Relaxed point defects in In4Sb3As (P-43m)

Each is one defect in a periodic cell, named by the atoms that it adds and removes. Nearby atoms may have rearranged, and its site needn't be the most stable one. Unless it was free, the lattice is the bulk crystal's, which may come from another functional.

One interstitial In atom (As12In49Sb36, charge +1), relaxed in r2SCAN+rVV10:
97
Lattice="6.413 12.8261 6.413 6.413 6.413 -12.8261 -6.413 12.8261 -6.413" pbc="T T T"
In 1.359 20.6 -17.853
Sb 3.211 12.821 -16.008
Sb 0.013 16.039 -16.008
Sb 3.199 19.281 -16.004
In 3.205 22.448 -16.018
Sb 3.21 25.588 -16.004
In 4.872 27.176 -14.35
In 4.861 14.369 -14.348
In 1.544 17.703 -14.339
In 5.038 20.6 -14.17
Sb 3.216 22.449 -12.854
Sb 3.216 9.616 -12.798
As 0.02 12.837 -12.81
As 6.406 12.82 -12.798
Sb -3.206 16.029 -12.816
Sb 3.209 16.03 -12.803
As -0.008 19.231 -12.793
As 6.428 25.659 -12.79
As 6.542 19.09 -12.663
In 1.553 14.374 -11.255
In -1.562 17.686 -11.258
In 1.549 20.793 -11.287
In 4.871 24.112 -11.271
In 4.877 11.275 -11.246
In 7.964 14.339 -11.248
In 4.876 17.615 -11.203
In 7.998 20.807 -11.222
In 7.973 27.209 -11.246
Sb 3.216 6.418 -9.603
Sb -0.007 9.616 -9.6
Sb 6.465 9.615 -9.589
Sb -3.207 12.832 -9.598
Sb 3.205 12.813 -9.588
Sb -0.015 16.017 -9.599
Sb 6.429 15.971 -9.55
Sb 9.617 19.21 -9.602
Sb 3.25 19.26 -9.639
Sb 6.416 22.449 -9.6
Sb 3.218 25.655 -9.603
In 1.597 17.688 -8.033
In 11.24 20.802 -7.986
In 4.876 7.959 -7.937
In 1.533 11.275 -7.939
In -1.556 14.371 -7.92
In 4.785 14.412 -7.912
In 7.95 17.691 -7.931
In 4.88 20.793 -7.94
In 1.553 24.123 -7.945
In 7.967 24.11 -7.939
In 4.878 27.206 -7.944
In 7.774 11.466 -7.748
As 0.153 19.371 -6.565
As 12.694 19.077 -6.538
As -0.004 6.431 -6.383
Sb -3.203 9.623 -6.383
Sb 3.203 9.613 -6.398
As -0.002 12.82 -6.386
Sb 9.59 15.986 -6.407
Sb 3.161 16.07 -6.364
As 6.417 19.241 -6.385
Sb 3.251 22.488 -6.409
Sb -3.21 16.032 -6.339
As 6.253 12.96 -6.223
In -1.359 17.882 -5.032
In 1.616 20.829 -4.878
In 1.537 7.973 -4.841
In -1.553 11.295 -4.837
In 4.772 11.285 -4.787
In 1.511 14.384 -4.835
In 7.948 14.428 -4.769
In 11.223 17.63 -4.841
In 4.863 17.711 -4.841
In 7.962 20.795 -4.843
In 4.891 24.139 -4.845
Sb 0.008 3.207 -3.186
Sb 3.196 6.404 -3.186
Sb -0.011 9.62 -3.175
Sb 6.435 9.658 -3.226
Sb -0.057 16.037 -3.168
Sb 3.195 19.241 -3.183
Sb -0.015 22.392 -3.23
Sb 3.155 12.849 -3.134
Sb 6.398 16.078 -3.142
In 4.873 8.007 -1.614
In 1.56 24.032 -1.601
In 1.542 4.869 -1.511
In 1.585 11.208 -1.505
In 4.865 14.382 -1.516
In 1.536 17.702 -1.522
In 7.967 17.728 -1.506
In 4.859 20.794 -1.527
Sb 3.242 9.562 0.041
As 6.417 12.827 0.019
Sb 3.207 16.039 0.022
In 4.874 11.279 1.554
In 7.962 14.381 1.56
In 4.87 17.705 1.566

One interstitial In atom (As6In25Sb18, charge +2, atomic moments summing to 0.6 μB), relaxed in HSE06:
49
Lattice="6.413 -6.413 6.413 6.413 -6.413 -6.413 6.413 12.8261 0" pbc="T T T"
In 7.788 -5.05 -5.039
In 11.253 4.793 -4.884
In 8.001 1.53 -4.823
Sb 9.681 6.428 -3.255
Sb 9.594 -6.382 -3.202
Sb 6.467 -3.241 -3.195
In 9.629 -3.213 -3.235
Sb 12.804 -3.198 -3.202
Sb 9.672 -0.062 -3.196
Sb 12.841 3.192 -3.227
In 4.862 1.565 -1.566
In 8.044 4.855 -1.632
In 14.377 -1.548 -1.527
In 11.333 1.526 -1.532
In 14.353 4.862 -1.532
In 11.308 7.927 -1.528
In 11.436 -5.024 -1.412
In 7.833 -1.415 -1.396
As 6.55 6.526 -0.158
Sb 9.639 -9.629 -0.037
Sb 16.019 -3.262 -0.027
Sb 3.249 -3.188 -0.029
Sb 9.631 -3.223 -0.038
As 12.862 -0.003 0.011
Sb 9.629 3.186 -0.038
As 12.821 6.387 0.013
As 12.934 -6.542 0.107
As 6.329 0.102 0.109
Sb 3.22 3.191 0.052
In 5.067 5.021 1.371
In 7.957 -4.891 1.524
In 11.31 -1.553 1.516
In 14.413 1.551 1.532
In 11.267 4.833 1.53
In 8.016 8 1.533
In 11.262 -8.021 1.578
In 4.851 -1.563 1.586
In 8.006 1.578 1.577
Sb 12.839 3.193 3.145
Sb 9.639 -6.405 3.192
Sb 6.431 -3.227 3.197
Sb 12.837 -3.211 3.196
Sb 9.63 -0.039 3.187
Sb 9.588 6.366 3.161
In 7.995 -1.592 4.848
In 11.269 1.573 4.781
In 14.413 4.809 4.785
In 11.226 7.945 4.78
As 12.718 6.273 6.255

One interstitial In atom (As6In25Sb18, charge +1), relaxed in HSE06:
49
Lattice="6.413 -6.413 6.413 6.413 -6.413 -6.413 6.413 12.8261 0" pbc="T T T"
In 7.782 -5.069 -5.056
In 11.256 4.786 -4.914
In 8.02 1.51 -4.797
Sb 9.697 6.423 -3.267
Sb 9.598 -6.37 -3.183
Sb 6.486 -3.25 -3.185
In 9.636 -3.223 -3.225
Sb 12.78 -3.196 -3.187
Sb 9.677 -0.066 -3.178
Sb 6.427 3.194 -3.215
Sb 12.84 3.195 -3.233
In 8.045 4.866 -1.646
In 4.904 -4.893 -1.534
In 14.362 -1.554 -1.534
In 11.326 1.529 -1.536
In 4.856 1.574 -1.546
In 14.36 4.865 -1.54
In 11.467 -5.059 -1.373
In 7.81 -1.386 -1.375
As 6.556 6.546 -0.19
Sb 9.634 -3.225 -0.052
Sb 9.643 -9.636 -0.042
Sb 16.009 -3.268 -0.033
Sb 3.255 -3.178 -0.036
As 12.853 -0.009 0.016
Sb 9.621 3.193 -0.04
As 12.828 6.394 0.016
As 6.313 0.121 0.146
Sb 3.22 3.19 0.058
As 12.957 -6.569 0.15
In 5.071 5.041 1.355
In 7.977 -4.874 1.528
In 11.292 -1.57 1.523
In 14.417 1.539 1.521
In 11.259 4.848 1.518
In 8.009 8.011 1.502
In 11.277 -8.054 1.599
In 4.835 -1.545 1.61
In 7.988 1.604 1.598
Sb 12.839 3.197 3.117
Sb 9.567 6.372 3.149
Sb 9.653 -6.406 3.188
Sb 6.43 -3.221 3.198
Sb 9.618 -0.035 3.187
In 11.27 1.585 4.762
In 14.411 4.806 4.764
In 11.224 7.933 4.764
In 8.004 -1.602 4.868
As 12.71 6.253 6.224

One interstitial In atom (As6In25Sb18, charge +3), relaxed in HSE06:
49
Lattice="6.413 -6.413 6.413 6.413 -6.413 -6.413 6.413 12.8261 0" pbc="T T T"
In 7.694 -4.983 -5.065
In 11.232 4.81 -4.833
In 9.559 -3.195 -3.308
Sb 9.525 -6.273 -3.223
Sb 6.395 -3.19 -3.201
Sb 9.701 -0.148 -3.202
Sb 6.45 3.171 -3.199
Sb 12.835 3.196 -3.204
Sb 9.657 6.453 -3.225
In 4.852 1.566 -1.569
In 8.06 4.83 -1.615
In 14.418 -1.565 -1.499
In 11.357 1.486 -1.5
In 14.317 4.912 -1.504
In 11.259 7.968 -1.502
In 11.408 -4.87 -1.407
In 7.813 -1.495 -1.346
As 6.568 6.509 -0.144
Sb 9.6 -9.597 -0.034
Sb 16.03 -3.285 0.024
Sb 9.616 -3.198 0.047
Sb 3.228 -3.141 0.021
As 12.888 -0.028 0.032
Sb 3.201 3.21 0.045
Sb 9.661 3.169 -0.032
As 12.787 6.431 0.029
As 12.859 -6.503 0.059
As 6.351 0.122 0.092
In 5.135 4.964 1.376
In 14.396 1.568 1.547
In 11.277 4.839 1.543
In 11.186 -7.953 1.563
In 7.91 -4.865 1.56
In 14.394 -4.935 1.582
In 11.349 -1.556 1.564
In 4.843 -1.486 1.597
In 8.064 1.549 1.579
In 8.014 7.998 1.565
Sb 9.584 -6.378 3.222
Sb 6.39 -3.18 3.21
Sb 9.663 -0.047 3.218
Sb 6.456 3.207 3.205
Sb 12.832 3.201 3.176
Sb 9.591 6.36 3.175
In 7.964 -1.555 4.843
In 11.276 1.576 4.817
In 14.384 4.823 4.824
In 11.189 7.983 4.78
As 12.659 6.297 6.263

Sb in place of one As atom (As5In24Sb19, charge +2), loosely relaxed in r2SCAN+rVV10:
48
Lattice="6.413 -6.413 6.413 6.413 -6.413 -6.413 6.413 12.8261 0" pbc="T T T"
In 11.119 5.314 -5.258
In 8.276 -4.407 -4.4
Sb 12.534 3.495 -3.431
Sb 9.579 0.005 -3.252
Sb 9.637 -6.535 -3.152
Sb 12.73 -3.24 -3.233
Sb 9.489 6.492 -3.233
Sb 6.275 -3.065 -3.118
In 14.281 -1.558 -1.657
In 11.21 1.648 -1.657
In 14.184 4.825 -1.607
In 7.903 4.878 -1.573
In 11.296 7.874 -1.59
In 11.263 -4.872 -1.501
In 8.016 -1.514 -1.492
In 4.999 1.518 -1.524
In 17.602 1.03 -0.993
As 12.76 0.05 -0.128
Sb 15.908 3.178 -0.094
Sb 3.236 3.259 -0.072
As 12.823 -6.424 -0.006
Sb 15.929 -3.138 -0.022
Sb 2.683 -0.194 -0.037
Sb 9.548 3.229 -0.027
As 12.805 6.427 0.043
As 6.441 6.467 0.021
Sb 9.639 9.583 0.019
Sb 9.55 -3.277 0.054
As 6.497 -0.029 0.094
In 11.215 -8.014 1.386
In 11.23 -1.483 1.443
In 14.232 1.588 1.493
In 4.895 4.919 1.533
In 11.075 5.018 1.5
In 14.326 -4.826 1.551
In 7.997 1.57 1.617
In 7.846 -4.838 1.677
In 5.051 -1.705 1.663
In 7.819 8.127 1.652
Sb 12.437 3.087 3.056
Sb 9.641 -6.448 3.188
Sb 12.763 -3.146 3.151
Sb 9.578 -0.075 3.236
Sb 9.525 6.545 3.256
Sb 6.209 -3.532 3.541
In 14.344 4.445 4.435
In 7.832 -1.626 4.806
In 11.141 1.476 4.993

Sb in place of one As atom (As5In24Sb19, charge +1, atomic moments summing to 0.5 μB), relaxed in r2SCAN+rVV10:
48
Lattice="6.413 -6.413 6.413 6.413 -6.413 -6.413 6.413 12.8261 0" pbc="T T T"
In 11.16 5.291 -5.272
In 8.149 -4.464 -4.498
Sb 12.598 3.479 -3.433
Sb 12.739 -3.225 -3.226
Sb 9.593 0.016 -3.216
Sb 9.52 6.452 -3.245
Sb 9.652 -6.445 -3.113
Sb 6.249 -3.076 -3.107
In 14.309 -1.558 -1.654
In 11.238 1.666 -1.642
In 14.257 4.827 -1.613
In 7.881 4.861 -1.605
In 11.299 7.834 -1.562
In 11.303 -4.858 -1.454
In 7.981 -1.515 -1.497
In 4.869 1.474 -1.493
In 17.699 1.025 -0.984
As 12.79 0.053 -0.122
Sb 15.956 3.154 -0.101
As 12.881 -6.423 -0.002
Sb 15.941 -3.153 -0.01
Sb 2.42 -0.123 -0.035
Sb 9.539 3.24 -0.035
Sb 3.252 3.319 -0.02
As 12.841 6.394 0.041
As 6.469 6.481 0.014
Sb 9.648 9.555 -0.024
Sb 9.55 -3.251 0.051
As 6.439 -0.032 0.091
In 11.241 -7.997 1.369
In 11.248 -1.479 1.446
In 14.279 1.582 1.502
In 4.92 4.963 1.545
In 11.091 5.003 1.502
In 14.337 -4.814 1.597
In 4.924 -1.656 1.645
In 7.967 1.571 1.593
In 7.886 8.11 1.637
In 7.856 -4.832 1.67
Sb 12.46 3.059 3.041
Sb 9.612 -6.487 3.146
Sb 12.7 -3.188 3.182
Sb 9.57 -0.065 3.212
Sb 9.573 6.542 3.277
Sb 6.194 -3.502 3.503
In 14.289 4.467 4.481
In 7.858 -1.644 4.791
In 11.142 1.47 4.978

Sb in place of one As atom (As11In48Sb37), relaxed in r2SCAN+rVV10:
96
Lattice="6.413 12.8261 6.413 6.413 6.413 -12.8261 -6.413 12.8261 -6.413" pbc="T T T"
Sb 0.004 16.001 -16.005
In 1.546 17.695 -14.374
As 0.008 12.827 -12.828
Sb 3.208 16.028 -12.825
As 0.003 19.24 -12.824
Sb 3.212 22.449 -12.827
In 4.867 11.28 -11.285
In 1.547 14.375 -11.281
In -1.549 17.694 -11.283
In 4.869 17.691 -11.284
In 1.55 20.793 -11.281
In 4.868 24.111 -11.278
Sb 6.411 9.644 -9.588
Sb 3.207 12.823 -9.621
Sb 0 16.027 -9.622
Sb 6.414 16.027 -9.616
Sb 3.213 19.237 -9.625
Sb 0.001 22.444 -9.619
Sb 6.416 22.445 -9.619
Sb 3.208 25.653 -9.617
In 4.863 7.959 -7.959
In 1.544 11.28 -7.964
In -1.547 14.372 -7.964
In 4.862 14.373 -7.96
In 1.552 17.69 -7.973
In 7.962 17.693 -7.96
In 4.866 20.789 -7.965
In 1.549 24.106 -7.962
In 7.951 24.122 -7.97
In 7.958 11.299 -7.943
In 4.863 27.19 -7.945
As 0.002 6.415 -6.41
Sb -3.177 9.589 -6.413
Sb 3.204 9.615 -6.412
As 0.002 12.826 -6.412
As 6.399 12.826 -6.399
Sb 3.209 16.032 -6.413
Sb 9.596 16.003 -6.409
Sb -3.175 16.057 -6.415
As 0.014 19.237 -6.43
As 6.414 19.237 -6.415
Sb 3.214 22.445 -6.413
Sb 9.597 22.469 -6.417
In 1.546 7.962 -4.868
In -1.548 11.283 -4.868
In 4.855 11.278 -4.862
In 1.547 14.38 -4.866
In 7.944 14.365 -4.859
In -1.529 17.712 -4.87
In 4.867 17.694 -4.866
In 1.556 20.777 -4.886
In 7.962 20.788 -4.873
In 4.887 24.103 -4.884
In -4.788 14.463 -4.789
In 11.199 17.614 -4.781
Sb 0.002 3.232 -3.235
Sb 3.206 6.409 -3.207
Sb 0.002 9.616 -3.207
Sb -3.185 12.825 -3.185
Sb 3.201 12.824 -3.201
Sb 0 16.035 -3.204
Sb 6.415 16.033 -3.201
Sb -3.202 19.236 -3.203
Sb 3.21 19.24 -3.206
Sb 9.59 19.237 -3.18
Sb 0.006 22.415 -3.233
Sb 6.414 22.441 -3.211
Sb 3.237 25.65 -3.241
In -1.55 7.963 -1.553
In 4.867 7.959 -1.554
In 4.864 14.376 -1.55
In 4.883 20.777 -1.554
In 1.636 24.027 -1.634
In 1.544 4.867 -1.547
In 1.543 11.278 -1.546
In -1.538 14.378 -1.54
In 1.55 17.697 -1.549
In 7.946 17.691 -1.531
In -1.545 20.792 -1.547
As 0 6.415 -0.001
Sb 3.211 9.615 -0.002
As 0.001 12.825 0
As 6.413 12.824 -0.002
Sb 3.209 16.032 0.001
Sb 9.62 16.03 -0.003
As 0.003 19.24 0
Sb 0.002 25.648 -0.002
In 1.55 7.962 1.546
In 4.869 11.281 1.546
In 1.537 14.38 1.534
In 7.958 14.376 1.542
In 4.86 17.71 1.533
In 1.548 20.791 1.544
Sb 3.185 12.822 3.183
Sb 3.206 19.237 3.203
In 4.787 14.458 4.779

Sb in place of one As atom (As5In24Sb19, charge +2), loosely relaxed in HSE06:
48
Lattice="6.413 -6.413 6.413 6.413 -6.413 -6.413 6.413 12.8261 0" pbc="T T T"
In 11.096 5.298 -5.25
In 8.293 -4.403 -4.397
Sb 12.554 3.491 -3.43
Sb 9.631 -6.536 -3.168
Sb 12.737 -3.235 -3.232
Sb 9.58 0.009 -3.249
Sb 9.487 6.494 -3.23
Sb 6.294 -3.068 -3.112
In 11.206 1.658 -1.66
In 14.279 -1.558 -1.648
In 14.193 4.83 -1.606
In 7.902 4.879 -1.574
In 11.286 7.889 -1.598
In 11.26 -4.868 -1.512
In 8.017 -1.508 -1.488
In 5 1.524 -1.522
In 17.564 1.05 -1.019
Sb 2.716 -0.218 -0.06
As 12.743 0.045 -0.121
Sb 3.236 3.244 -0.069
Sb 15.905 3.192 -0.075
As 12.81 -6.425 -0.005
Sb 9.553 -3.274 0.05
Sb 3.23 -3.224 0.033
Sb 15.924 -3.147 -0.026
Sb 9.546 3.233 -0.028
As 12.79 6.432 0.034
As 6.424 6.464 0.019
As 6.484 -0.029 0.095
In 11.219 -8.019 1.409
In 11.224 -1.497 1.464
In 14.234 1.58 1.49
In 4.885 4.913 1.54
In 11.078 5.003 1.502
In 14.329 -4.827 1.553
In 7.993 1.576 1.613
In 7.822 8.122 1.643
In 7.85 -4.839 1.668
In 5.055 -1.703 1.676
Sb 12.458 3.086 3.057
Sb 9.639 -6.437 3.202
Sb 12.769 -3.153 3.157
Sb 9.57 -0.067 3.233
Sb 9.517 6.528 3.241
Sb 6.231 -3.523 3.535
In 14.362 4.437 4.428
In 7.844 -1.625 4.817
In 11.135 1.483 4.978

Sb in place of one As atom (As5In24Sb19, charge +1, atomic moments summing to 0.5 μB), relaxed in HSE06:
48
Lattice="6.413 -6.413 6.413 6.413 -6.413 -6.413 6.413 12.8261 0" pbc="T T T"
In 11.136 5.277 -5.259
In 8.176 -4.471 -4.5
Sb 12.617 3.476 -3.429
Sb 12.744 -3.223 -3.223
Sb 9.59 0.02 -3.214
Sb 9.513 6.458 -3.24
Sb 9.652 -6.454 -3.119
Sb 6.271 -3.089 -3.113
In 14.306 -1.559 -1.643
In 11.234 1.672 -1.646
In 14.263 4.831 -1.608
In 7.886 4.861 -1.599
In 11.287 7.851 -1.57
In 11.292 -4.855 -1.465
In 7.98 -1.515 -1.501
In 4.873 1.486 -1.494
In 17.651 1.043 -1.011
As 12.774 0.049 -0.113
Sb 15.951 3.168 -0.081
As 12.863 -6.424 -0.001
Sb 9.55 -3.246 0.046
Sb 15.937 -3.16 -0.015
Sb 2.438 -0.129 -0.049
Sb 9.541 3.237 -0.034
Sb 3.253 3.313 -0.022
As 12.823 6.4 0.033
As 6.449 6.476 0.013
Sb 9.653 9.565 -0.007
As 6.431 -0.034 0.086
In 11.242 -8.002 1.395
In 11.24 -1.493 1.464
In 14.277 1.58 1.501
In 11.096 4.985 1.504
In 14.338 -4.816 1.592
In 7.962 1.573 1.589
In 4.909 4.955 1.555
In 7.885 8.104 1.629
In 7.859 -4.833 1.66
In 4.929 -1.658 1.654
Sb 12.485 3.069 3.053
Sb 9.618 -6.468 3.152
Sb 12.715 -3.188 3.186
Sb 9.566 -0.055 3.21
Sb 9.56 6.519 3.261
Sb 6.215 -3.494 3.498
In 14.332 4.461 4.471
In 7.867 -1.636 4.797
In 11.139 1.478 4.964

One As vacancy (As5In24Sb18, charge -1), relaxed in r2SCAN+rVV10:
47
Lattice="6.413 -6.413 6.413 6.413 -6.413 -6.413 6.413 12.8261 0" pbc="T T T"
In 8.055 -5.394 -5.365
In 11.16 5.347 -5.296
Sb 6.617 -3.494 -3.476
Sb 12.647 3.482 -3.461
Sb 9.654 -6.449 -3.227
Sb 9.613 0.004 -3.21
Sb 9.572 6.477 -3.21
In 4.958 -4.863 -1.635
In 7.95 -1.669 -1.644
In 14.322 -1.533 -1.586
In 4.92 1.547 -1.574
In 11.283 1.672 -1.641
In 14.3 4.875 -1.632
In 11.252 -4.88 -1.527
In 7.981 4.89 -1.526
In 1.696 -1.184 -1.138
In 17.58 1.149 -1.076
As 12.823 -6.459 -0.012
As 6.414 -6.413 0.014
Sb 3.316 -3.235 -0.019
Sb 15.983 -3.164 -0.007
As 6.403 -0.134 -0.009
As 12.831 0.132 -0.012
Sb 3.243 3.159 0.003
Sb 15.944 3.232 -0.032
As 6.409 6.454 0.001
Sb 9.589 -3.227 0.051
Sb 9.648 3.24 0.05
In 14.357 -4.873 1.526
In 11.288 -1.477 1.504
In 7.951 1.484 1.493
In 4.866 4.868 1.54
In 11.33 -8.102 1.558
In 7.956 -4.917 1.646
In 11.272 4.935 1.65
In 7.918 8.096 1.552
In 4.936 -1.723 1.707
In 14.3 1.732 1.683
Sb 9.713 -6.482 3.208
Sb 12.854 -3.168 3.186
Sb 9.618 0.006 3.223
Sb 6.388 3.17 3.186
Sb 9.548 6.509 3.233
Sb 6.337 -3.497 3.488
Sb 12.891 3.486 3.471
In 7.967 -1.627 4.859
In 11.276 1.625 4.868

One As vacancy (As5In24Sb18, charge -3), relaxed in r2SCAN+rVV10:
47
Lattice="6.413 -6.413 6.413 6.413 -6.413 -6.413 6.413 12.8261 0" pbc="T T T"
In 7.703 -5.078 -5.535
In 11.546 5.071 -5.525
Sb 9.462 -6.309 -3.408
Sb 6.544 -3.33 -3.382
Sb 12.724 3.326 -3.385
Sb 9.79 6.302 -3.4
Sb 12.817 -3.204 -3.207
Sb 9.622 0.003 -3.179
Sb 6.429 3.202 -3.21
In 4.931 -4.902 -1.663
In 14.329 4.902 -1.659
In 11.186 -4.919 -1.624
In 7.926 -1.612 -1.575
In 14.431 -1.554 -1.561
In 4.812 1.56 -1.563
In 11.325 1.622 -1.58
In 8.058 4.916 -1.623
In 11.507 -11.457 -0.893
In 7.728 11.463 -0.892
Sb 3.293 -3.275 -0.056
As 12.732 -6.459 -0.017
As 6.417 -6.415 0.011
Sb 9.579 -3.266 0.036
Sb 16.009 -3.268 0.016
As 6.376 -0.042 -0.005
As 12.867 0.046 -0.005
Sb 3.239 3.269 0.022
Sb 9.666 3.263 0.036
Sb 15.955 3.278 -0.036
As 6.511 6.458 -0.019
In 14.323 -4.924 1.519
In 11.299 -1.55 1.49
In 7.947 1.549 1.493
In 4.925 4.929 1.525
In 4.836 -1.615 1.629
In 14.408 1.61 1.639
In 8.062 7.992 1.632
In 11.193 -7.99 1.652
In 7.93 -4.909 1.681
In 11.309 4.913 1.681
Sb 9.623 -0.003 3.158
Sb 9.48 -6.539 3.409
Sb 6.298 -3.326 3.377
Sb 12.94 3.324 3.373
Sb 9.76 6.546 3.409
In 7.953 -1.57 4.832
In 11.29 1.568 4.828

One As vacancy (As5In24Sb18, charge -2, atomic moments summing to 0.5 μB), relaxed in r2SCAN+rVV10:
47
Lattice="6.413 -6.413 6.413 6.413 -6.413 -6.413 6.413 12.8261 0" pbc="T T T"
In 7.876 -5.196 -5.406
In 11.396 5.21 -5.429
Sb 6.561 -3.393 -3.411
Sb 12.697 3.402 -3.418
Sb 9.57 -6.379 -3.316
Sb 9.695 6.37 -3.318
Sb 9.632 0.002 -3.19
In 4.933 -4.891 -1.641
In 11.236 -4.897 -1.576
In 7.95 -1.64 -1.602
In 14.386 -1.525 -1.572
In 4.86 1.533 -1.581
In 11.311 1.652 -1.601
In 8.015 4.904 -1.577
In 14.317 4.897 -1.64
In 17.781 1.273 -0.975
In 1.445 -1.25 -0.95
As 12.788 -6.453 -0.007
As 6.418 -6.408 0.016
Sb 9.596 -3.251 0.045
Sb 3.296 -3.25 -0.046
Sb 16 -3.209 0.003
As 6.392 -0.087 -0.006
As 12.859 0.099 0.002
Sb 3.255 3.218 0
Sb 9.655 3.255 0.043
Sb 15.952 3.261 -0.034
As 6.463 6.466 -0.015
In 14.352 -4.894 1.535
In 11.303 -1.511 1.495
In 7.948 1.519 1.493
In 4.909 4.902 1.53
In 11.253 -8.031 1.605
In 7.999 8.044 1.595
In 7.961 -4.921 1.669
In 4.889 -1.673 1.658
In 14.369 1.679 1.678
In 11.287 4.931 1.665
Sb 12.842 -3.196 3.198
Sb 9.623 0.002 3.189
Sb 6.41 3.201 3.2
Sb 9.567 -6.544 3.337
Sb 9.671 6.546 3.331
Sb 6.332 -3.403 3.426
Sb 12.912 3.414 3.425
In 7.964 -1.592 4.848
In 11.279 1.604 4.843

One As vacancy (As5In24Sb18, atomic moments summing to 0.5 μB), loosely relaxed in r2SCAN+rVV10:
47
Lattice="6.413 -6.413 6.413 6.413 -6.413 -6.413 6.413 12.8261 0" pbc="T T T"
In 7.591 -5.332 -5.654
In 10.832 4.478 -4.459
Sb 6.615 -3.424 -3.46
Sb 9.46 -6.251 -3.435
Sb 9.582 0.034 -3.219
Sb 6.456 3.227 -3.209
Sb 12.923 3.186 -3.185
Sb 9.549 6.554 -3.156
In 8.012 -7.818 -1.603
In 11.218 -4.873 -1.624
In 5.021 -4.82 -1.612
In 7.949 -1.622 -1.63
In 14.387 -1.451 -1.585
In 4.893 1.611 -1.529
In 11.273 1.561 -1.531
In 7.957 4.903 -1.506
In 11.507 -11.249 -1.253
In 1.689 -1.32 -1.296
As 12.744 -6.478 -0.063
Sb 15.945 -3.272 -0.076
Sb 9.606 -9.538 -0.036
Sb 3.32 -3.236 -0.011
Sb 9.61 -3.217 -0.008
As 6.387 -0.073 -0.039
As 12.82 0.027 0.029
Sb 3.138 3.13 0.044
Sb 9.646 3.249 0.036
As 12.817 6.399 0.019
As 6.379 6.392 0.055
In 14.265 -4.93 1.485
In 7.947 1.509 1.476
In 14.328 1.688 1.534
In 8.034 7.937 1.512
In 11.304 -8.044 1.632
In 7.951 -4.873 1.556
In 11.273 -1.551 1.557
In 4.81 4.813 1.603
In 4.836 -1.547 1.653
In 11.277 4.901 1.654
Sb 9.68 -6.371 3.208
Sb 9.658 0.061 3.196
Sb 6.456 3.201 3.205
Sb 6.454 -3.201 3.26
Sb 9.749 6.56 3.34
Sb 12.931 3.387 3.372
In 8.048 -1.53 4.867
In 11.366 1.58 4.855

One As vacancy (As5In24Sb18, charge +2, atomic moments summing to 0.4 μB), relaxed in r2SCAN+rVV10:
47
Lattice="6.413 -6.413 6.413 6.413 -6.413 -6.413 6.413 12.8261 0" pbc="T T T"
In 8.278 -4.585 -4.558
In 10.98 4.589 -4.564
Sb 9.692 -6.489 -3.156
Sb 6.373 -3.161 -3.166
Sb 9.623 0.001 -3.22
Sb 6.428 3.208 -3.213
Sb 12.876 3.158 -3.165
Sb 9.56 6.489 -3.16
In 1.887 -1.863 -1.868
In 4.907 -4.894 -1.518
In 11.309 -4.86 -1.533
In 7.983 -1.518 -1.537
In 14.304 -1.549 -1.532
In 4.943 1.542 -1.532
In 11.267 1.515 -1.536
In 7.946 4.858 -1.537
In 14.341 4.895 -1.519
Sb 16.001 -3.236 -0.064
Sb 3.247 3.233 -0.066
As 6.417 -6.414 0.025
As 12.86 -6.39 -0.004
Sb 9.617 -3.216 -0.022
As 6.474 0.041 0.008
As 12.773 -0.046 0.008
Sb 9.634 3.215 -0.023
As 6.391 6.386 -0.009
Sb 3.27 -3.247 0.066
Sb 15.976 3.245 0.068
In 11.335 -7.929 1.5
In 7.975 -4.874 1.516
In 4.941 -1.502 1.505
In 14.301 1.501 1.505
In 11.279 4.869 1.519
In 7.909 7.93 1.495
In 14.382 -4.866 1.558
In 11.248 -1.587 1.568
In 7.998 1.589 1.563
In 4.863 4.869 1.556
Sb 9.697 -6.354 3.161
Sb 6.492 -3.163 3.17
Sb 9.623 0.002 3.196
Sb 6.404 3.203 3.195
Sb 12.762 3.164 3.177
Sb 9.545 6.346 3.155
In 10.906 8.315 4.495
In 7.967 -1.494 4.882
In 11.283 1.495 4.88
